Crystal record: Sc6ON4 (C2/m)

This crystal was derived from Sc6N5 (C2/m; itself a constructed crystal) by replacing 20% of the N by O in an ordered pattern.

Method
The geometry is from r2SCAN (our DFT code, 500 eV cutoff) under symmetry constraints. Values from the hybrid HSE06 (our DFT code) and PBEsol (our DFT code) follow a separate relaxation.

Computing times, on virtual CPUs of a shared AMD EPYC server
Method | k-points | One run
r2SCAN (our DFT code) | 7×7×7 | 94 s on 1 CPU
PBEsol (our DFT code) | 7×7×7 | 72 s on 1 CPU
OFR2 (VASP) | 7×7×7 | not given
HSE06 (our DFT code) | 7×7×7 | 2.1 min on 6 CPUs
One run is the wall time to compute the 11-atom cell from scratch, at fixed geometry with those k-points, plus any analysis of its bands, orbitals and charges, which differs between methods.

HSE06 tends to make a metal's bands too wide and its moments too large, so a GGA is often nearer to measurement. The density of states is a broadened average over interpolated bands, and can be 20% or more from the value at the Fermi level itself.

Structure
The crystal is monoclinic (C2/m). Its primitive cell in extended XYZ format, in Å:
11
Lattice="2.757 -4.7736 0.0048 2.757 4.7736 0.0048 -1.8432 0 5.1974" pbc="T T T"
O 0 0 0
N 2.757 -1.591 0.005
N 2.757 1.591 0.005
N 1.835 -3.19 2.604
N 1.835 3.19 2.604
Sc -0.061 0 3.941
Sc 3.732 0 1.266
Sc 0.89 1.681 1.294
Sc 2.78 -1.681 3.914
Sc 2.78 1.681 3.914
Sc 0.89 -1.681 1.294

Properties
Property | Method and value
Formation energy (eV/atom) | r2SCAN gives −2.232, HSE06 gives −2.124, PBEsol gives −2.142
Volume per atom (Å³) | r2SCAN gives 12.44, HSE06 gives 12.35, PBEsol gives 12.18
Bulk modulus (GPa) | r2SCAN gives 172, PBEsol gives 173
Density of states within 0.4 eV of E_F (states/eV per atom) | r2SCAN gives 0.27, HSE06 gives 0.23, PBEsol gives 0.27

It has no band gap in r2SCAN, and the states at the Fermi level are mainly Sc d. It has none in HSE06 either.

Stability
At 0 K, PBEsol finds no imaginary vibration at the zone centre. Its r2SCAN energy of mixing from Sc6N5 and Sc6O5 in the C2/m structure is −39 meV/atom.